Relaxed structures from a DFT study of Sc(acac)3 adsorbed on Al/Sc-terminated Al3Sc(111)

They can include metastable forms and reference structures, such as a clean host or a free molecule. Learned potentials proposed many of the starting structures, and made any amorphous part.

A slab (Al84C15H21O6Sc29), relaxed in rev-vdW-DF2 with the first 56 atoms held:
155
Lattice="15.3199 0 0 -7.66 13.2674 0 0 0 27.5" pbc="T T F"
Sc 0 0 6
Al 7.66 0 6
Al 2.736 0.948 6
Al 10.396 0.948 6
Sc 5.471 1.895 6
Al 13.131 1.895 6
Al 0.547 2.843 6
Al 8.207 2.843 6
Al 3.283 3.791 6
Sc 10.943 3.791 6
Al -1.641 4.738 6
Al 6.019 4.738 6
Sc 1.094 5.686 6
Al 8.754 5.686 6
Al -3.83 6.634 6
Al 3.83 6.634 6
Al -1.094 7.581 6
Sc 6.566 7.581 6
Al 1.641 8.529 6
Al 9.301 8.529 6
Sc -3.283 9.477 6
Al 4.377 9.477 6
Al -0.547 10.424 6
Al 7.113 10.424 6
Al -5.471 11.372 6
Sc 2.189 11.372 6
Al -2.736 12.32 6
Al 4.924 12.32 6
Al 6.019 0.316 8.364
Al 13.678 0.316 8.364
Al 1.094 1.264 8.364
Sc 8.754 1.264 8.364
Al 3.83 2.211 8.364
Al 11.49 2.211 8.364
Sc -1.094 3.159 8.364
Al 6.566 3.159 8.364
Al 1.641 4.107 8.364
Al 9.301 4.107 8.364
Sc 4.377 5.054 8.364
Al 12.037 5.054 8.364
Al -0.547 6.002 8.364
Al 7.113 6.002 8.364
Al 2.189 6.95 8.364
Sc 9.848 6.95 8.364
Al -2.736 7.897 8.364
Al 4.924 7.897 8.364
Sc 0 8.845 8.364
Al 7.66 8.845 8.364
Al -4.924 9.793 8.364
Al 2.736 9.793 8.364
Al -2.189 10.74 8.364
Sc 5.471 10.74 8.364
Al 0.547 11.688 8.364
Al 8.207 11.688 8.364
Sc -4.377 12.636 8.364
Al 3.283 12.636 8.364
Sc 12.037 0.622 10.739
Al -0.559 1.599 10.749
Sc 7.671 4.442 10.732
Al 2.669 5.385 10.706
Al 10.4 5.394 10.739
Sc -2.199 6.316 10.713
Sc 8.783 10.131 10.707
Al 3.856 11.067 10.736
Sc -1.073 11.992 10.699
Al -5.986 12.948 10.739
Al 4.369 0.596 10.816
Al 7.119 1.573 10.803
Sc 2.203 2.536 10.79
Al 9.82 2.49 10.782
Al 4.944 3.45 10.753
Al 12.62 3.459 10.765
Al -0.024 4.421 10.784
Al 5.45 6.286 10.843
Al 0.526 7.264 10.791
Al 8.211 7.303 10.766
Al -4.405 8.185 10.783
Sc 3.292 8.225 10.772
Al -1.596 9.144 10.776
Al 6.037 9.189 10.808
Al 1.073 10.081 10.758
Al -3.819 11.077 10.77
Al 6.553 11.979 10.769
Al 1.633 12.987 10.77
Sc 0.012 0.008 13.033
Sc 10.947 3.782 13.049
Al 3.345 3.907 13.049
Sc 2.21 11.368 13.033
Al 0.435 2.803 13.112
Al 6.092 4.649 13.132
Al 8.895 5.752 13.067
Al 3.696 6.638 13.067
Al 1.549 8.582 13.135
Sc -3.281 9.458 13.063
Sc 5.443 1.819 13.244
Al 8.238 2.789 13.221
Al -1.694 4.687 13.161
Al -1.11 7.622 13.205
Sc 6.555 7.61 13.224
Al 9.328 8.548 13.223
Al 4.48 9.558 13.208
Al 7.184 10.484 13.192
Al -2.715 12.226 13.159
Al 0.049 13.242 13.225
Al 2.763 0.888 13.27
Al 10.388 0.942 13.292
Al 13.124 1.889 13.286
Sc 1.032 5.663 13.345
Al -3.821 6.633 13.279
Al -0.542 10.417 13.282
Al -5.436 11.417 13.255
Al 4.951 12.291 13.269
O 6.024 5.615 14.745
O 3.263 3.39 14.846
O 3.956 7.125 14.848
C 3.56 1.984 15.076
C 4.862 8.226 15.08
C 6.727 6.544 15.491
H 5.34 0.779 15.577
C 4.961 1.812 15.563
O 1.618 5.544 15.567
C 6.167 7.797 15.62
Sc 3.942 5.177 15.717
H 3.22 9.533 15.706
H 1.52 1.589 15.795
H 8.498 5.334 15.763
H -0.984 6.405 15.787
H -0.856 4.644 15.889
C 2.565 1.447 16.116
C 4.212 9.214 16.061
H 6.713 8.527 16.22
H 4.838 10.109 16.193
H 2.732 0.375 16.297
C 7.868 6.046 16.32
C 5.645 2.716 16.369
C -0.62 5.579 16.428
H 7.755 3.051 16.607
C 0.857 5.698 16.619
H 7.292 1.329 16.669
O 5.192 3.889 16.704
H 8.497 6.882 16.655
C 6.984 2.344 16.951
H 4.084 8.716 17.039
H 2.718 1.99 17.068
H 7.464 5.52 17.202
H -1.165 5.605 17.379
O 3.655 6.045 17.549
C 1.317 5.996 17.91
H 6.93 2.425 18.048
C 2.643 6.221 18.31
H 0.549 6.127 18.67
H 3.422 7.702 19.631
C 2.941 6.714 19.699
H 3.667 6.039 20.177
H 2.043 6.794 20.321

A slab (Al84C15H21O6Sc29), relaxed in rev-vdW-DF2 with the first 56 atoms held:
155
Lattice="15.3199 0 0 -7.66 13.2674 0 0 0 27.5" pbc="T T F"
Sc 0 0 6
Al 7.66 0 6
Al 2.736 0.948 6
Al 10.396 0.948 6
Sc 5.471 1.895 6
Al 13.131 1.895 6
Al 0.547 2.843 6
Al 8.207 2.843 6
Al 3.283 3.791 6
Sc 10.943 3.791 6
Al -1.641 4.738 6
Al 6.019 4.738 6
Sc 1.094 5.686 6
Al 8.754 5.686 6
Al -3.83 6.634 6
Al 3.83 6.634 6
Al -1.094 7.581 6
Sc 6.566 7.581 6
Al 1.641 8.529 6
Al 9.301 8.529 6
Sc -3.283 9.477 6
Al 4.377 9.477 6
Al -0.547 10.424 6
Al 7.113 10.424 6
Al -5.471 11.372 6
Sc 2.189 11.372 6
Al -2.736 12.32 6
Al 4.924 12.32 6
Al 6.019 0.316 8.364
Al 13.678 0.316 8.364
Al 1.094 1.264 8.364
Sc 8.754 1.264 8.364
Al 3.83 2.211 8.364
Al 11.49 2.211 8.364
Sc -1.094 3.159 8.364
Al 6.566 3.159 8.364
Al 1.641 4.107 8.364
Al 9.301 4.107 8.364
Sc 4.377 5.054 8.364
Al 12.037 5.054 8.364
Al -0.547 6.002 8.364
Al 7.113 6.002 8.364
Al 2.189 6.95 8.364
Sc 9.848 6.95 8.364
Al -2.736 7.897 8.364
Al 4.924 7.897 8.364
Sc 0 8.845 8.364
Al 7.66 8.845 8.364
Al -4.924 9.793 8.364
Al 2.736 9.793 8.364
Al -2.189 10.74 8.364
Sc 5.471 10.74 8.364
Al 0.547 11.688 8.364
Al 8.207 11.688 8.364
Sc -4.377 12.636 8.364
Al 3.283 12.636 8.364
Al 4.359 0.619 10.74
Sc 12.041 0.652 10.719
Al 7.13 1.608 10.722
Sc 2.203 2.494 10.71
Al 4.912 3.523 10.749
Sc 7.657 4.44 10.737
Sc -2.188 6.298 10.743
Al 5.466 6.304 10.743
Al -1.677 9.149 10.748
Sc 8.726 10.109 10.705
Al 1.146 10.161 10.69
Al -0.552 1.606 10.78
Al 9.82 2.51 10.783
Al 12.615 3.465 10.754
Al 0.025 4.388 10.764
Al 2.758 5.343 10.783
Al 10.381 5.414 10.78
Al 0.546 7.246 10.802
Al 8.25 7.268 10.78
Al -4.391 8.219 10.801
Sc 3.281 8.208 10.766
Al 6 9.199 10.763
Al -3.855 11.085 10.81
Al 3.843 11.084 10.796
Sc -1.094 12.003 10.81
Al 6.52 11.981 10.783
Al -5.997 12.932 10.773
Al 1.653 12.991 10.773
Al -0.513 10.258 12.94
Sc 5.476 1.948 13.005
Sc 6.554 7.59 13.043
Al 1.622 8.559 13.034
Al 7.662 0.19 13.076
Sc 10.949 3.808 13.057
Al -1.608 4.596 13.102
Sc 7.642 13.259 13.063
Al 10.387 0.996 13.231
Al 0.556 2.774 13.222
Al 3.316 3.723 13.192
Sc 1.154 5.605 13.199
Al 3.844 6.543 13.192
Al 11.42 6.666 13.221
Al -1.134 7.475 13.158
Sc -3.257 9.527 13.195
Al 4.432 9.535 13.157
Al -5.519 11.388 13.158
Al 2.761 0.914 13.258
Al 13.134 1.893 13.28
Al 8.216 2.885 13.287
Al 5.992 4.772 13.28
Al 8.758 5.723 13.289
Al 9.283 8.53 13.262
Al 7.088 10.435 13.27
Sc 2.103 11.421 13.258
Al 4.912 12.325 13.272
Al -2.777 12.44 13.301
O -1.524 10.073 14.576
O 1.825 8.24 14.867
O -0.708 7.4 15.008
C 2.269 6.901 15.139
O 0.963 11.114 15.078
C -2.13 11.335 15.063
C -0.175 6.212 15.495
C 1.195 6.027 15.591
H -4.021 10.33 15.563
H 4.27 7.545 15.736
C -1.11 12.181 15.721
H -2.114 5.294 15.776
Sc 0.195 9.227 15.771
C 0.255 12.091 15.752
H 9.533 0.217 15.972
C -3.261 10.991 16.028
H 1.514 5.095 16.067
C 3.452 6.908 16.104
H 3.844 5.89 16.248
C -1.144 5.386 16.29
H -3.799 11.908 16.317
H -1.532 13.002 16.308
H -0.748 4.38 16.485
C 1.11 12.984 16.595
H -2.882 10.484 16.93
H 8.174 0.484 17.106
H 3.125 7.309 17.08
H -1.332 5.891 17.254
O -1.119 8.87 17.348
H 1.65 12.38 17.343
O 1.487 9.496 17.393
C -1.018 8.831 18.626
C 1.373 9.42 18.666
H -2.679 7.538 18.997
H 3.405 8.988 19.159
H -3.043 9.257 19.157
H 2.997 10.704 19.193
C 0.174 9.09 19.319
C -2.28 8.493 19.371
C 2.622 9.703 19.454
H 0.168 9.038 20.406
H -2.125 8.429 20.454
H 2.461 9.642 20.537

A slab (Al84C15H21O6Sc29), relaxed in rev-vdW-DF2 with the first 56 atoms held:
155
Lattice="15.3199 0 0 -7.66 13.2674 0 0 0 27.5" pbc="T T F"
Sc 0 0 6
Al 7.66 0 6
Al 2.736 0.948 6
Al 10.396 0.948 6
Sc 5.471 1.895 6
Al 13.131 1.895 6
Al 0.547 2.843 6
Al 8.207 2.843 6
Al 3.283 3.791 6
Sc 10.943 3.791 6
Al -1.641 4.738 6
Al 6.019 4.738 6
Sc 1.094 5.686 6
Al 8.754 5.686 6
Al -3.83 6.634 6
Al 3.83 6.634 6
Al -1.094 7.581 6
Sc 6.566 7.581 6
Al 1.641 8.529 6
Al 9.301 8.529 6
Sc -3.283 9.477 6
Al 4.377 9.477 6
Al -0.547 10.424 6
Al 7.113 10.424 6
Al -5.471 11.372 6
Sc 2.189 11.372 6
Al -2.736 12.32 6
Al 4.924 12.32 6
Al 6.019 0.316 8.364
Al 13.678 0.316 8.364
Al 1.094 1.264 8.364
Sc 8.754 1.264 8.364
Al 3.83 2.211 8.364
Al 11.49 2.211 8.364
Sc -1.094 3.159 8.364
Al 6.566 3.159 8.364
Al 1.641 4.107 8.364
Al 9.301 4.107 8.364
Sc 4.377 5.054 8.364
Al 12.037 5.054 8.364
Al -0.547 6.002 8.364
Al 7.113 6.002 8.364
Al 2.189 6.95 8.364
Sc 9.848 6.95 8.364
Al -2.736 7.897 8.364
Al 4.924 7.897 8.364
Sc 0 8.845 8.364
Al 7.66 8.845 8.364
Al -4.924 9.793 8.364
Al 2.736 9.793 8.364
Al -2.189 10.74 8.364
Sc 5.471 10.74 8.364
Al 0.547 11.688 8.364
Al 8.207 11.688 8.364
Sc -4.377 12.636 8.364
Al 3.283 12.636 8.364
Sc 12.017 0.636 10.722
Al -0.012 4.426 10.722
Sc 7.678 4.446 10.712
Al 2.763 5.392 10.742
Sc -2.174 6.299 10.697
Al 8.241 7.261 10.739
Sc 3.29 8.215 10.745
Sc -1.081 11.992 10.743
Al -6.085 12.961 10.684
Al 4.417 0.65 10.752
Al -0.573 1.597 10.77
Al 7.123 1.595 10.804
Sc 2.2 2.532 10.808
Al 9.815 2.507 10.784
Al 4.927 3.526 10.816
Al 12.631 3.458 10.782
Al 10.398 5.395 10.778
Al 5.46 6.307 10.767
Al 0.533 7.318 10.752
Al -4.374 8.177 10.788
Al -1.636 9.13 10.763
Al 6.007 9.194 10.761
Al 1.091 10.089 10.756
Sc 8.761 10.107 10.766
Al -3.813 11.046 10.803
Al 3.877 11.055 10.787
Al 6.541 12.016 10.793
Al 1.625 12.993 10.78
Al 2.815 0.799 12.94
Sc 1.083 5.738 13.009
Sc 6.589 7.606 13.037
Al -5.468 11.411 13.029
Al 0.454 2.987 13.071
Sc 10.939 3.777 13.064
Al -0.472 10.31 13.104
Al 7.035 10.439 13.144
Sc 2.199 11.383 13.063
Sc 0.041 0.086 13.248
Al 7.702 0.06 13.232
Sc 5.423 1.926 13.203
Al 13.118 1.929 13.223
Al 6.05 4.793 13.164
Al 11.515 6.548 13.195
Al -1.058 7.554 13.214
Al 9.36 8.444 13.193
Sc -3.277 9.381 13.201
Al -2.635 12.268 13.159
Al 10.375 0.959 13.269
Al 8.212 2.855 13.259
Al 3.264 3.93 13.312
Al -1.646 4.735 13.277
Al 8.778 5.715 13.264
Al 3.842 6.625 13.273
Al 1.649 8.545 13.286
Al 4.388 9.502 13.294
Al 4.924 12.328 13.279
O 3.723 1.277 14.575
O -5.438 11.029 14.86
O -2.931 11.939 15.011
O 1.124 0.568 15.067
C 3.426 2.643 15.068
C -4.959 9.702 15.134
C -2.617 10.68 15.503
H 5.534 3.012 15.571
C -3.576 9.683 15.592
C 1.079 1.77 15.746
C 2.1 2.68 15.723
H 8.388 8.978 15.734
H -0.523 11.149 15.779
Sc -4.779 12.813 15.766
H -1.055 1.884 15.953
C 4.53 3.056 16.038
H -3.25 8.755 16.07
C 9.426 8.978 16.101
H 9.744 7.934 16.242
H 1.926 3.584 16.314
H 4.387 4.105 16.342
C -1.346 10.632 16.298
H -1.04 9.598 16.507
C -0.15 1.948 16.582
H 4.545 2.409 16.931
H -0.15 2.915 17.102
H 9.439 9.493 17.078
H -0.214 1.133 17.323
H -1.508 11.16 17.256
O 4.102 0.056 17.372
O -6.003 12.223 17.359
C -5.9 12.238 18.634
C -3.649 13.237 18.649
H 8.076 10.646 19.101
H 7.335 12.248 19.104
H -1.555 13.229 19.079
H 5.34 1.547 19.206
C -4.767 12.716 19.315
C 5.196 0.477 19.424
C 8.241 11.695 19.394
H -4.759 12.684 20.402
H 5.082 0.34 20.505
H 8.376 11.753 20.48

A slab (Al84C15H21O6Sc29), relaxed in rev-vdW-DF2 with the first 56 atoms held:
155
Lattice="15.3199 0 0 -7.66 13.2674 0 0 0 27.5" pbc="T T F"
Sc 0 0 6
Al 7.66 0 6
Al 2.736 0.948 6
Al 10.396 0.948 6
Sc 5.471 1.895 6
Al 13.131 1.895 6
Al 0.547 2.843 6
Al 8.207 2.843 6
Al 3.283 3.791 6
Sc 10.943 3.791 6
Al -1.641 4.738 6
Al 6.019 4.738 6
Sc 1.094 5.686 6
Al 8.754 5.686 6
Al -3.83 6.634 6
Al 3.83 6.634 6
Al -1.094 7.581 6
Sc 6.566 7.581 6
Al 1.641 8.529 6
Al 9.301 8.529 6
Sc -3.283 9.477 6
Al 4.377 9.477 6
Al -0.547 10.424 6
Al 7.113 10.424 6
Al -5.471 11.372 6
Sc 2.189 11.372 6
Al -2.736 12.32 6
Al 4.924 12.32 6
Al 6.019 0.316 8.364
Al 13.678 0.316 8.364
Al 1.094 1.264 8.364
Sc 8.754 1.264 8.364
Al 3.83 2.211 8.364
Al 11.49 2.211 8.364
Sc -1.094 3.159 8.364
Al 6.566 3.159 8.364
Al 1.641 4.107 8.364
Al 9.301 4.107 8.364
Sc 4.377 5.054 8.364
Al 12.037 5.054 8.364
Al -0.547 6.002 8.364
Al 7.113 6.002 8.364
Al 2.189 6.95 8.364
Sc 9.848 6.95 8.364
Al -2.736 7.897 8.364
Al 4.924 7.897 8.364
Sc 0 8.845 8.364
Al 7.66 8.845 8.364
Al -4.924 9.793 8.364
Al 2.736 9.793 8.364
Al -2.189 10.74 8.364
Sc 5.471 10.74 8.364
Al 0.547 11.688 8.364
Al 8.207 11.688 8.364
Sc -4.377 12.636 8.364
Al 3.283 12.636 8.364
Sc 12.036 0.62 10.734
Sc 2.182 2.519 10.707
Al 9.832 2.532 10.738
Sc 7.658 4.431 10.737
Sc -2.184 6.312 10.738
Al 5.473 6.3 10.749
Al 8.273 7.255 10.746
Al 6.041 9.152 10.714
Sc 8.762 10.107 10.728
Sc -1.109 12.022 10.697
Al 6.576 11.989 10.744
Al 4.355 0.614 10.769
Al -0.567 1.603 10.769
Al 7.154 1.582 10.777
Al 4.915 3.5 10.758
Al 12.619 3.461 10.771
Al -0.015 4.395 10.769
Al 2.746 5.362 10.805
Al 10.39 5.398 10.768
Al 0.519 7.272 10.793
Al -4.382 8.194 10.773
Al -1.612 9.175 10.751
Al 1.103 10.171 10.764
Al -3.843 11.09 10.764
Al -5.973 12.945 10.767
Al 1.637 12.956 10.777
Sc 3.27 8.193 10.85
Al 3.887 11.042 10.874
Sc 0.028 0.008 13.039
Sc 6.645 7.574 13.017
Sc -3.277 9.489 13.043
Al 10.302 1.078 13.053
Sc 5.466 1.907 13.051
Al 3.301 3.775 13.105
Sc 10.93 3.807 13.056
Al 1.453 8.635 13.062
Al 7.633 0.06 13.189
Al 0.499 2.818 13.194
Al -1.682 4.632 13.175
Al 6.027 4.755 13.242
Sc 1.027 5.689 13.183
Al -1.142 7.575 13.2
Al 4.54 9.428 13.168
Al 7.118 10.446 13.171
Al -0.589 10.477 13.155
Al 2.747 0.942 13.271
Al 13.139 1.883 13.276
Al 8.191 2.854 13.286
Al 8.792 5.71 13.284
Al -3.84 6.652 13.276
Al 9.34 8.529 13.261
Al -5.446 11.388 13.282
Sc 2.283 11.439 13.279
Al -2.751 12.34 13.268
Al 4.999 12.386 13.275
Al 3.973 6.573 13.382
O 3.596 10.119 14.654
O 1.329 8.311 14.893
C 3.959 11.537 15.048
C 0.376 7.252 15.127
O 3.31 6.613 15.157
C 2.358 5.689 15.548
H 2.571 13.219 15.519
C 1.014 6.017 15.575
C 2.695 12.134 15.587
H 3.786 4.086 15.826
H -1.196 8.634 15.764
H 5.971 10.996 15.756
H 0.343 5.266 16.001
H 7.321 6.904 16.139
C -0.697 7.718 16.113
Sc 3.002 8.623 16.145
C 5.078 11.544 16.09
C 2.896 4.513 16.312
H -1.461 6.938 16.259
H 5.366 12.589 16.289
H 2.137 3.726 16.424
O 5.061 8.415 16.465
C 1.865 11.468 16.481
H 0.493 13.141 16.639
H 7.622 8.524 16.785
H -0.254 11.522 16.771
O 2.102 10.258 16.907
C 7.185 7.546 17.032
H 4.721 11.102 17.037
C 0.631 12.125 17.031
H -0.223 7.937 17.088
H 3.21 4.853 17.314
C 5.715 7.69 17.296
H 7.727 7.088 17.868
O 2.881 7.676 17.964
H 0.694 12.156 18.13
C 5.124 7.035 18.395
C 3.756 7.077 18.693
H 5.776 6.477 19.065
H 2.409 5.718 19.651
C 3.225 6.404 19.928
H 3.999 5.854 20.475
H 2.785 7.167 20.589
